Relaxed structures: Fm-3m AgCl(100) on P4/nmm WO3(001)

2 cells of AgCl(100) on 1 of WO3(001), with [010] along [100]; the film is strained by −3.6% and −3.6% in the plane and +3.7% along its normal. The learned potential PET-MAD placed the film on the substrate, for up to three pairs of terminations. DFT then relaxed up to 6 Å on each side of the interface, with the rest of the substrate held and the rest of the film rigid, and the same atoms of each slab alone.

The interface (16 Ag, 16 Cl, 36 O and 12 W atoms), relaxed in r2SCAN+rVV10:
80
Lattice="5.3025 0 0 0 5.3025 0 0 0 60.48" pbc="T T F"
O 0 2.65 6.877
W 0.006 2.653 8.562
O 1.351 1.299 8.837
O 3.949 1.298 8.839
O 1.346 4.006 8.827
O 3.942 3.998 8.827
W 2.656 0.001 9.253
O 5.3 2.655 10.885
O 2.653 5.3 10.971
W 0 2.651 12.64
O 1.326 1.326 12.896
O 3.977 1.326 12.896
O 1.326 3.977 12.896
O 3.977 3.977 12.896
W 2.651 0 13.153
O 0 2.651 14.807
O 2.651 0 14.906
W 0 2.651 16.56
O 1.326 1.326 16.817
O 3.977 1.326 16.817
O 1.326 3.977 16.817
O 3.977 3.977 16.817
W 2.651 0 17.073
O 0 2.651 18.727
O 2.651 0 18.826
W 0 2.651 20.48
O 1.326 1.326 20.737
O 3.977 1.326 20.737
O 1.326 3.977 20.737
O 3.977 3.977 20.737
W 2.651 0 20.993
O 0 2.651 22.648
O 2.651 0 22.747
W 0 2.651 24.401
O 1.326 1.326 24.657
O 3.977 1.326 24.657
O 1.326 3.977 24.657
O 3.977 3.977 24.657
W 2.652 0 24.945
O 5.292 2.644 26.584
O 2.654 0.002 26.691
W 5.298 2.648 28.306
O 1.294 1.344 28.726
O 3.994 1.346 28.738
O 1.297 3.948 28.721
O 3.997 3.95 28.732
W 2.647 5.299 28.997
O 2.629 5.287 30.697
Cl 2.279 2.443 33.122
Ag 2.328 5.085 33.096
Cl 4.993 5.056 33.155
Ag 4.918 2.399 33.397
Ag 2.357 2.43 35.942
Ag 5.016 5.072 35.971
Cl 2.363 5.081 36.076
Cl 5.007 2.421 36.169
Cl 2.341 2.413 38.951
Ag 4.992 2.413 38.951
Ag 2.341 5.064 38.951
Cl 4.992 5.064 38.951
Ag 2.341 2.413 41.805
Cl 4.992 2.413 41.805
Cl 2.341 5.064 41.805
Ag 4.992 5.064 41.805
Cl 2.341 2.413 44.658
Ag 4.992 2.413 44.658
Ag 2.341 5.064 44.658
Cl 4.992 5.064 44.658
Ag 2.341 2.413 47.512
Cl 4.992 2.413 47.512
Cl 2.341 5.064 47.512
Ag 4.992 5.064 47.512
Cl 2.388 2.445 50.285
Cl 5.039 5.096 50.285
Ag 5.038 2.444 50.627
Ag 2.387 5.095 50.627
Ag 2.371 2.457 53.019
Ag 5.022 5.108 53.019
Cl 5.025 2.459 53.438
Cl 2.374 5.11 53.438

The strained slab of Fm-3m AgCl(100) alone (16 Ag and 16 Cl atoms), relaxed in r2SCAN+rVV10:
32
Lattice="5.3025 0 0 0 5.3025 0 0 0 33.6" pbc="T T F"
Cl 1.709 1.802 6.634
Cl 4.358 4.453 6.642
Ag 4.33 1.771 7.127
Ag 1.675 4.424 7.128
Ag 2.356 2.449 9.37
Ag 5.005 5.096 9.394
Cl 5.001 2.44 9.729
Cl 2.348 5.094 9.728
Cl 2.328 2.407 12.524
Ag 4.979 2.407 12.524
Ag 2.328 5.059 12.524
Cl 4.979 5.059 12.524
Ag 2.328 2.407 15.377
Cl 4.979 2.407 15.377
Cl 2.328 5.059 15.377
Ag 4.979 5.059 15.377
Cl 2.328 2.407 18.23
Ag 4.979 2.407 18.23
Ag 2.328 5.059 18.23
Cl 4.979 5.059 18.23
Ag 2.328 2.407 21.084
Cl 4.979 2.407 21.084
Cl 2.328 5.059 21.084
Ag 4.979 5.059 21.084
Cl 2.374 2.439 23.857
Cl 5.026 5.091 23.857
Ag 5.025 2.438 24.199
Ag 2.374 5.09 24.199
Ag 2.358 2.452 26.591
Ag 5.009 5.103 26.591
Cl 5.012 2.453 27.01
Cl 2.361 5.104 27.01
